Relaxed surfaces of PbGe51 (R3)

Miller indices refer to the conventional cell with roughly a = 14.5 Å, c = 19.7 Å. A slab's termination, or an adsorbate's site, needn't be the most stable one. Unless it was free, the lattice is the bulk crystal's, which may come from another functional.

A (0001) slab (102 Ge and 2 Pb atoms), relaxed in r2SCAN with the first 39 atoms held:
104
Lattice="14.6119 0 0 -7.306 12.6543 0 0 0 26.8095" pbc="T T F"
Ge 0.579 2.303 12.051
Ge -5.601 11.001 12.051
Ge 5.022 12.004 12.051
Ge 4.617 1.377 12.176
Ge 11.111 3.31 12.176
Ge 6.19 7.968 12.176
Ge 8.407 0.297 12.251
Ge 7.306 4.218 12.339
Ge 3.36 5.225 12.251
Ge -0.559 6.198 12.349
Ge 10.151 7.132 12.251
Ge 2.217 9.071 12.349
Ge -1.659 10.039 12.349
Ge 2.367 0.678 12.931
Ge 12.841 1.711 12.931
Ge 6.709 10.265 12.931
Ge 1.109 4.528 13.016
Ge -3.939 9.43 13.016
Ge 2.83 11.351 13.016
Ge 8.953 2.549 13.085
Ge 5.037 3.626 13.085
Ge -2.809 5.487 13.067
Ge 7.927 6.479 13.085
Ge 3.958 7.479 13.067
Ge -1.15 12.343 13.067
Ge 0 0 13.724
Pb 0 8.436 14.088
Ge 2.306 0.652 15.487
Ge 12.894 1.671 15.487
Ge 8.966 2.601 15.547
Ge 5.075 3.589 15.547
Ge 1.177 4.542 15.476
Ge -2.854 5.528 15.531
Ge 7.877 6.465 15.547
Ge 3.946 7.419 15.531
Ge -3.961 9.364 15.476
Ge 6.718 10.331 15.487
Ge 2.784 11.403 15.476
Ge -1.092 12.362 15.531
Ge 7.306 4.218 7.465
Pb 0 0 8.068
Ge 10.647 0.936 8.502
Ge 2.793 2.966 8.502
Ge 8.478 8.753 8.502
Ge 6.771 2.05 8.977
Ge 9.451 4.839 8.977
Ge 5.696 5.765 8.977
Ge 1.741 6.749 9.078
Ge -2.332 7.772 9.078
Ge 0.591 10.788 9.078
Ge -1.155 3.922 9.428
Ge 4.487 9.693 9.428
Ge -3.331 11.694 9.428
Ge 0.629 2.273 9.563
Ge -5.652 10.973 9.563
Ge 5.023 12.063 9.563
Ge 8.539 0.441 9.719
Ge 4.434 1.463 9.666
Ge 11.128 3.108 9.666
Ge 3.418 5.039 9.719
Ge 9.961 7.174 9.719
Ge 6.356 8.083 9.666
Ge -0.556 6.256 9.826
Ge 2.166 9.045 9.826
Ge -1.61 10.007 9.826
Ge 7.306 4.218 10.024
Ge 10.674 0.988 16.29
Ge 2.825 2.917 16.29
Ge -1.108 3.935 16.302
Ge 1.675 6.822 16.303
Ge -2.236 7.793 16.303
Ge 8.42 8.75 16.29
Ge 4.452 9.727 16.302
Ge 0.561 10.694 16.303
Ge -3.344 11.646 16.302
Ge 0 0 16.391
Ge 6.729 1.964 16.425
Ge 9.547 4.846 16.425
Ge 5.642 5.845 16.425
Ge 10.722 0.859 18.78
Ge 2.688 2.939 18.78
Ge -1.019 3.951 18.805
Ge 1.486 6.983 18.797
Ge -2.002 7.876 18.797
Ge 8.507 8.856 18.78
Ge 4.394 9.796 18.805
Ge 0.516 10.45 18.797
Ge -3.375 11.562 18.805
Ge 0 0 18.92
Ge 8.322 0.212 18.903
Ge 6.841 2.232 18.923
Ge 9.258 4.809 18.923
Ge 3.328 5.341 18.903
Ge 5.818 5.613 18.923
Ge 10.268 7.101 18.903
Ge 4.543 1.299 18.954
Ge 11.216 3.285 18.954
Ge 6.159 8.071 18.954
Ge 0.511 2.26 19.808
Ge -5.605 11.082 19.808
Ge 5.094 11.967 19.808
Ge -0.591 6.149 19.941
Ge 2.276 9.068 19.941
Ge -1.685 10.092 19.941

A (11-20) slab (102 Ge and 2 Pb atoms), relaxed in r2SCAN with the first 44 atoms held:
104
Lattice="10.6586 0 0 1.2858 15.4682 0 0 0 29.0696" pbc="T T F"
Ge 6.724 10.193 11.612
Ge 9.925 0.617 11.765
Ge 0.725 2.604 11.752
Ge 5.141 8.325 11.758
Ge 3 1.748 12.254
Ge 8.992 9.568 12.304
Ge 10.53 11.494 12.258
Ge 4.551 3.641 12.424
Ge 6.887 2.986 12.844
Ge 3.514 12.516 12.828
Ge 8.362 4.957 12.881
Ge 2.025 10.533 12.997
Ge 5.92 11.769 13.342
Ge 7.451 13.816 13.395
Ge 10.662 4.254 13.455
Ge 1.497 6.218 13.454
Ge 3.759 5.378 13.963
Ge 5.281 7.316 14.021
Ge 9.702 13.034 14.019
Ge 11.053 15.081 13.996
Ge 3.003 0.789 14.524
Ge 7.602 6.617 14.538
Ge 2.675 14.275 14.516
Ge 9.116 8.566 14.554
Ge 5.386 0.074 15.112
Ge 6.9 2.034 15.112
Pb 1.292 8.574 15.112
Ge 5.051 13.442 15.112
Ge 4.207 8.848 15.637
Ge 9.145 1.242 15.734
Ge 10.639 3.2 15.683
Ge 5.851 10.71 15.692
Ge 2.253 2.41 16.232
Ge 3.743 4.36 16.214
Ge 8.202 10.115 16.222
Ge 9.716 12.053 16.29
Ge 1.307 11.087 16.704
Ge 6.035 3.644 16.76
Ge 7.58 5.561 16.773
Ge 2.72 13.129 16.818
Ge 9.874 4.862 17.344
Ge 0.731 6.81 17.33
Ge 6.644 14.439 17.419
Ge 5.103 12.4 17.48
Ge 2.525 6.202 7.102
Ge 4.888 5.328 7.382
Pb 0.678 1.011 7.789
Ge 5.915 7.697 7.889
Ge 3.535 8.247 7.925
Ge 9.95 8.652 8.156
Ge 7.631 9.442 8.402
Ge 5.25 3.071 8.506
Ge 3.339 1.458 8.631
Ge 7.566 2.03 8.646
Ge 4.404 12.27 8.6
Ge 11.135 10.671 8.931
Ge 2.899 10.339 9.02
Ge 8.175 13.444 9.118
Ge 0.654 3.399 9.443
Ge 8.895 3.928 9.393
Ge 6.633 11.464 9.442
Ge 2.107 5.425 9.464
Ge 10.404 12.742 10.006
Ge 1.434 14.605 9.974
Ge 4.354 4.689 10.218
Ge 5.909 6.64 10.175
Ge 3.869 0.094 10.624
Ge 8.26 5.958 10.611
Ge 9.775 7.929 10.602
Ge 3.619 13.607 10.567
Ge 7.656 1.372 11.136
Ge 7.463 14.816 11.093
Ge 1.389 7.075 11.153
Ge 2.86 9.051 11.178
Ge 9.098 0.174 17.889
Ge 3.03 6.027 17.879
Ge 8.924 13.691 17.891
Ge 4.473 8.017 17.991
Ge 6.781 7.225 18.425
Ge 2.026 14.915 18.409
Ge 2.208 1.446 18.492
Ge 8.23 9.207 18.569
Ge 4.464 0.611 19.056
Ge 6.001 2.596 19.053
Ge 10.558 8.396 19.067
Ge 1.608 10.164 19.054
Ge 9.826 3.682 19.562
Ge 8.295 1.659 19.661
Ge 5.186 11.369 19.775
Ge 2.398 4.948 20.007
Ge 3.739 9.328 20.013
Ge 11.342 12.127 20.108
Ge 8.936 12.558 20.086
Ge 7.041 5.649 20.3
Ge 1.341 2.752 20.455
Ge 10.986 6.431 20.493
Ge 7.472 10.584 20.553
Ge 5.042 4.283 20.718
Ge 4.471 13.582 20.761
Ge 1.927 14.134 20.781
Ge 8.513 14.726 21.195
Ge 9.143 5.101 21.535
Ge 6.014 15.414 21.487
Ge 9.324 0.463 21.763

A (01-12) slab (102 Ge and 2 Pb atoms), relaxed in r2SCAN with the first 44 atoms held:
104
Lattice="10.6586 0 0 0 14.6119 0 0 0 29.6882" pbc="T T F"
Ge 7.984 6.709 11.717
Ge 2.414 14.037 11.793
Ge 4.015 9.612 11.881
Ge 9.284 2.217 11.986
Ge 3.248 3.362 12.33
Ge 8.593 10.672 12.295
Ge 10.264 6.19 12.523
Ge 4.735 13.52 12.492
Ge 5.528 2.784 13.035
Ge 3.987 7.306 12.984
Ge 0.22 10.151 13.093
Ge 10.106 3.958 13.527
Ge 4.874 11.257 13.501
Ge 6.37 6.718 13.699
Ge 0.899 14.053 13.742
Pb 8.724 0 13.75
Ge 5.808 0.524 14.024
Ge 0.228 7.927 14.153
Ge 1.73 3.36 14.259
Ge 7.142 10.651 14.281
Ge 6.373 4.448 14.659
Ge 1.024 11.803 14.744
Ge 2.473 7.306 14.944
Ge 1.814 1.109 15.291
Ge 7.12 8.426 15.32
Ge 3.292 11.111 15.369
Ge 8.648 3.946 15.514
Ge 7.991 12.496 15.709
Ge 4.164 0.579 15.886
Ge 2.486 5.037 15.896
Ge 9.393 7.877 16.11
Ge 8.709 1.592 16.263
Ge 4.822 4.617 16.551
Ge 3.338 8.953 16.554
Ge 10.145 11.758 16.67
Ge 4.095 12.841 16.945
Ge 0.3 1.177 17.229
Ge 9.37 5.649 17.164
Ge 5.63 8.407 17.27
Ge 4.913 2.367 17.576
Ge 6.502 12.327 17.692
Ge 10.158 9.538 17.773
Ge 1.01 5.075 17.868
Ge 0.313 13.519 18.21
Ge 2.86 3.819 7.616
Ge 8.755 4.435 7.821
Ge 2.361 14.077 7.899
Ge 5.022 7.903 7.989
Ge 3.499 11.777 8.046
Ge 10.369 0.59 8.232
Ge 2.936 9.199 8.2
Ge 8.316 1.978 8.297
Ge 9.169 8.844 8.403
Ge 8.565 11.247 8.601
Ge 3.723 1.569 8.673
Ge 6.038 11.758 8.793
Ge 0.486 4.287 8.894
Ge 4.583 5.321 8.982
Ge 6.175 1.184 9.375
Ge 0.863 8.584 9.402
Ge 9.998 13.086 9.452
Ge 7.275 4.938 9.888
Ge 5.633 9.578 9.949
Ge 1.714 12.457 10.039
Ge 0.234 2.145 10.134
Ge 0.955 6.228 10.413
Ge 6.215 13.54 10.486
Ge 5.465 6.996 10.622
Ge 7.99 8.969 10.624
Ge 2.521 1.614 10.805
Ge 7.02 2.806 11.116
Ge 1.728 10.171 11.122
Ge 3.206 5.599 11.246
Ge 8.461 12.964 11.386
Ge 7.19 1.557 18.315
Ge 5.596 6.164 18.292
Ge 1.806 9.033 18.473
Ge 0.894 2.891 18.837
Ge 6.434 10.153 18.804
Ge 2.601 12.98 19.031
Ge 7.821 5.508 19.107
Ge 7.444 13.84 19.398
Ge 3.24 2.364 19.487
Ge 1.803 6.752 19.548
Ge 8.693 9.642 19.712
Ge 4.885 14.499 19.794
Ge 7.819 3.209 20.104
Ge 2.627 10.715 20.153
Ge 4.201 6.463 20.318
Ge 9.763 13.568 20.337
Ge 5.032 10.415 20.826
Ge 2.494 0.318 20.893
Ge 10.251 2.855 20.929
Pb 8.091 7.353 21.135
Ge 3.644 4.179 21.234
Ge 5.559 2.513 21.446
Ge 0.576 10.016 21.399
Ge 9.153 11.386 21.492
Ge 6.143 12.788 21.463
Ge 0.276 7.33 21.561
Ge 1.077 4.865 21.786
Ge 0.179 0.574 21.999
Ge 5.301 8.099 22.056
Ge 4.686 0.213 22.376

A (02-21) slab (102 Ge and 2 Pb atoms), relaxed in r2SCAN with the first 37 atoms held:
104
Lattice="14.6119 0 0 -7.306 13.6946 0 0 0 26.2521" pbc="T T F"
Ge 0.524 12.366 11.212
Ge 6.718 11.72 11.261
Ge -3.939 9.092 11.358
Ge 2.217 8.347 11.494
Ge 6.213 5.571 11.563
Ge -2.231 4.802 11.675
Ge 7.885 1.081 11.821
Ge 1.647 2.14 11.905
Ge 4.448 12.259 12.055
Ge -3.961 11.412 12.178
Ge 10.13 5.324 12.543
Ge 6.19 7.842 12.49
Ge 1.66 4.498 12.615
Pb 0 9.806 12.633
Ge 11.923 0.913 12.741
Ge 5.535 1.735 12.655
Ge -6.186 12.016 13.023
Ge 3.958 8.539 13.23
Ge 10.151 7.656 13.308
Ge 5.588 4.154 13.48
Ge -0.575 5.112 13.474
Ge 9.673 1.417 13.638
Ge 1.101 0.653 13.791
Ge -2.116 11.517 13.835
Ge 3.946 10.865 14.046
Ge -0.559 7.462 14.227
Ge 7.927 8.249 14.186
Ge 3.362 4.727 14.388
Ge 7.306 1.963 14.528
Ge 9.612 3.84 14.45
Ge 5.022 0.171 14.631
Ge 13.462 1.241 14.621
Ge 1.592 11.238 14.699
Ge 7.877 10.587 14.958
Ge 3.36 7.069 15.123
Ge -2.809 7.926 15.124
Ge 7.306 4.487 15.345
Ge 11.902 3.564 7.252
Ge 5.339 13.203 7.29
Ge 0.286 13.616 7.41
Ge 6.067 10.891 7.591
Ge 1.105 8.561 7.685
Ge 5.804 6.618 7.785
Ge 1.943 2.136 8.004
Ge -0.088 3.73 8.087
Ge 8.503 10.823 8.055
Ge -5.178 13.087 8.347
Ge 2.922 13.52 8.31
Ge 10.966 5.534 8.411
Ge 6.629 1.901 8.544
Ge 8.602 6.543 8.693
Ge 5.14 8.897 8.745
Ge 0.567 6.123 8.829
Ge -0.666 9.893 8.817
Ge 4.313 2.971 9.01
Ge 10.7 2.171 9.063
Ge -1.016 12.344 9.253
Ge 7.041 13.123 9.276
Ge 2.77 9.547 9.422
Ge 8.927 8.859 9.616
Ge 4.55 5.442 9.701
Ge -1.718 6.341 9.819
Ge 0.069 1.926 10.025
Ge 8.444 2.782 9.974
Ge -3.398 12.804 10.137
Ge 2.771 11.949 10.216
Ge -1.718 8.654 10.566
Ge 6.711 9.357 10.616
Ge 8.47 5.11 10.747
Ge 2.226 5.984 10.699
Ge 3.83 1.462 10.915
Ge 12.355 2.46 10.879
Ge -1.007 3.565 15.361
Ge 2.815 0.721 15.559
Ge 1.649 13.597 15.6
Ge -2.855 10.276 15.886
Ge 5.627 11.167 15.854
Ge 1.092 7.629 16.084
Ge 2.821 3.105 16.199
Ge 11.378 4.06 16.249
Ge 7.26 6.894 16.177
Ge 5.776 13.553 16.623
Ge 6.621 0.484 16.675
Ge -5.158 10.654 16.836
Ge 1.134 10.029 16.855
Ge 4.9 7.334 17.019
Ge -3.168 6.411 17.065
Ge 0.616 3.472 17.235
Ge 10.705 0.062 17.384
Ge 6.747 3.069 17.377
Ge -4.785 13.031 17.626
Ge 4.472 4.052 17.715
Ge -2.253 12.293 17.717
Ge 10.15 2.537 17.774
Ge 3.24 11.063 17.774
Ge 5.437 9.675 17.911
Ge -1.189 9.96 17.861
Ge 1.181 5.827 17.999
Ge 9.062 6.447 18.05
Ge -0.91 7.238 18.113
Ge 8.121 8.799 18.071
Pb 0.228 0.891 18.686
Ge 3.693 6.028 18.917
Ge 8.512 3.963 18.976
